Relaxed structures: Imma BaPbO3(001) on P-4m2 InGaAs2(100) [zincblende (110)]

1 cell of BaPbO3(001) on 2 of InGaAs2(100), with [100] along [001]; the film is strained by −1.6% and −2.9% in the plane and +1.8% along its normal. The learned potential PET-MAD placed the film on the substrate, for up to three pairs of terminations. DFT then relaxed up to 6 Å on each side of the interface, with the rest of the substrate held and the rest of the film rigid, and the same atoms of each slab alone.

The strained slab of Imma BaPbO3(001) alone (16 Ba, 48 O and 16 Pb atoms), relaxed in r2SCAN+rVV10:
80
Lattice="0 5.929 0 -8.2574 0 0 0 0 38.4" pbc="T T F"
O -6.272 3.533 7.184
O -2.306 3.529 7.18
O -0.16 1.365 7.74
Ba -0.161 4.677 8.13
Pb -6.413 1.874 8.347
Pb -2.167 1.873 8.346
Ba -4.288 4.705 8.274
O -4.29 1.438 8.523
O -6.629 0.221 9.717
O -1.952 0.221 9.715
O -6.638 3.123 10.084
O -1.945 3.126 10.08
O -4.291 4.738 10.948
Ba -4.291 1.787 11.381
Pb -6.358 4.756 11.42
Pb -2.224 4.755 11.42
Ba -0.164 1.726 11.458
O -0.162 4.86 11.885
O -6.04 0.313 12.977
O -2.544 0.305 12.98
O -6.042 3.275 12.98
O -2.538 3.267 12.974
O -0.164 1.784 14.067
Pb -6.356 1.792 14.534
Pb -2.227 1.792 14.535
Ba -4.29 4.756 14.519
Ba -0.161 4.757 14.549
O -4.292 1.793 14.998
O -6.667 0.303 16.086
O -1.913 0.311 16.092
O -6.673 3.27 16.092
O -1.912 3.278 16.088
O -4.292 4.749 17.179
Ba -0.162 1.792 17.631
Pb -6.355 4.757 17.647
Pb -2.227 4.756 17.646
Ba -4.29 1.792 17.66
O -0.163 4.757 18.11
O -6.04 0.313 19.2
O -2.544 0.305 19.203
O -6.042 3.275 19.204
O -2.538 3.267 19.198
O -0.164 1.784 20.29
Ba -4.29 4.756 20.742
Pb -6.356 1.792 20.758
Pb -2.227 1.792 20.759
Ba -0.161 4.757 20.772
O -4.292 1.793 21.221
O -6.667 0.303 22.309
O -1.913 0.311 22.315
O -6.673 3.27 22.315
O -1.912 3.278 22.312
O -4.292 4.749 23.402
Ba -4.29 1.792 23.884
Ba -0.162 1.792 23.854
Pb -6.355 4.757 23.87
Pb -2.227 4.756 23.869
O -0.163 4.757 24.333
O -6.04 0.313 25.423
O -2.544 0.305 25.426
O -6.042 3.275 25.427
O -2.538 3.267 25.421
O -0.163 1.893 26.53
Ba -0.165 4.691 26.933
Pb -6.355 1.788 26.984
Pb -2.228 1.788 26.984
Ba -4.292 4.749 27.027
O -4.292 1.77 27.491
O -6.659 0.152 28.329
O -1.927 0.153 28.331
O -6.626 3.186 28.705
O -1.956 3.187 28.706
O -4.291 4.405 29.932
Ba -4.289 1.741 30.145
Pb -6.424 4.835 30.068
Pb -2.157 4.836 30.069
Ba -0.162 1.712 30.249
O -0.162 4.295 30.717
O -6.282 0.582 31.221
O -2.298 0.582 31.224

The interface (24 As, 16 Ba, 12 Ga, 12 In, 48 O and 16 Pb atoms), relaxed in r2SCAN+rVV10:
128
Lattice="0 5.929 0 -8.2574 0 0 0 0 64" pbc="T T F"
As -4.133 1.472 7.513
As -0.004 1.472 7.513
Ga -6.197 2.571 8.282
Ga -2.068 2.571 8.282
In -8.256 0.029 9.748
In -4.128 0.029 9.748
As -6.194 4.346 9.942
As -2.065 4.346 9.942
As -8.255 1.565 11.918
As -4.127 1.565 11.918
Ga -6.191 2.944 11.984
Ga -2.063 2.944 11.984
In -4.129 0 14.02
In 0 0 14.02
As -6.193 4.327 14.02
As -2.064 4.327 14.02
As -4.129 1.602 16.084
As 0 1.602 16.084
Ga -6.193 2.965 16.084
Ga -2.064 2.965 16.084
In -4.129 0 18.148
In 0 0 18.148
As -6.193 4.327 18.148
As -2.064 4.327 18.148
As -4.129 1.602 20.213
As 0 1.602 20.213
Ga -6.193 2.965 20.213
Ga -2.064 2.965 20.213
In -4.129 0 22.277
In 0 0 22.277
As -6.193 4.327 22.277
As -2.064 4.327 22.277
As -4.129 1.602 24.341
As 0 1.602 24.341
Ga -6.193 2.965 24.341
Ga -2.064 2.965 24.341
In -0.008 0.01 26.418
As -2.056 4.306 26.426
As -6.179 4.368 26.354
In -4.097 5.925 26.41
As -8.211 1.672 28.442
Ga -6.142 3.07 28.424
As -4.172 1.59 28.495
Ga -2.083 2.925 28.492
As -2.031 4.48 30.405
In -8.075 5.874 30.353
In -4.033 0.176 30.673
As -6.591 3.752 30.698
O -5.313 4.698 31.568
O -1.875 3.766 32.013
O -7.952 0.512 32.343
O -3.811 0.851 32.644
Pb -6.014 1.433 33.303
Pb -1.681 1.451 33.294
Ba -8.03 4.326 33.816
Ba -3.84 4.308 33.755
O -6.136 5.888 34.949
O -1.614 5.849 35.002
O -6.063 2.901 35.181
O -1.714 2.876 35.189
O -3.884 4.602 36.301
Ba -8.008 1.457 36.683
Ba -3.872 1.476 36.674
Pb -5.929 4.448 36.674
Pb -1.822 4.444 36.68
O -7.997 4.517 37.026
O -5.622 0.01 38.218
O -2.126 0.002 38.221
O -5.624 2.972 38.221
O -2.12 2.964 38.215
O -8.003 1.481 39.308
Pb -5.938 1.489 39.775
Pb -1.809 1.489 39.776
Ba -8.001 4.454 39.79
Ba -3.873 4.453 39.76
O -3.874 1.49 40.239
O -6.249 0 41.327
O -1.495 0.008 41.333
O -6.255 2.967 41.333
O -1.494 2.975 41.329
O -3.874 4.446 42.419
Ba -8.001 1.489 42.872
Ba -3.872 1.489 42.901
Pb -5.938 4.454 42.888
Pb -1.809 4.453 42.887
O -8.002 4.454 43.35
O -5.622 0.01 44.441
O -2.126 0.002 44.444
O -5.624 2.972 44.444
O -2.12 2.964 44.438
O -8.003 1.481 45.531
Pb -5.938 1.489 45.998
Pb -1.809 1.489 45.999
Ba -8.001 4.454 46.013
Ba -3.873 4.453 45.983
O -3.874 1.49 46.462
O -6.249 0 47.55
O -1.495 0.008 47.556
O -6.255 2.967 47.556
O -1.494 2.975 47.553
O -3.874 4.446 48.643
Ba -8.001 1.489 49.095
Ba -3.872 1.489 49.124
Pb -5.938 4.454 49.111
Pb -1.809 4.453 49.11
O -8.002 4.454 49.574
O -5.622 0.01 50.664
O -2.126 0.002 50.667
O -5.624 2.972 50.667
O -2.12 2.964 50.662
O -8.002 1.59 51.771
Pb -5.937 1.486 52.224
Pb -1.81 1.485 52.224
Ba -8.005 4.388 52.173
Ba -3.874 4.446 52.268
O -3.874 1.467 52.732
O -6.241 5.778 53.57
O -1.509 5.779 53.572
O -6.208 2.883 53.946
O -1.538 2.884 53.947
O -3.874 4.102 55.173
Pb -6.006 4.532 55.309
Pb -1.739 4.533 55.31
Ba -3.872 1.438 55.386
Ba -8.001 1.409 55.49
O -8.002 3.992 55.958
O -5.864 0.279 56.461
O -1.881 0.279 56.465
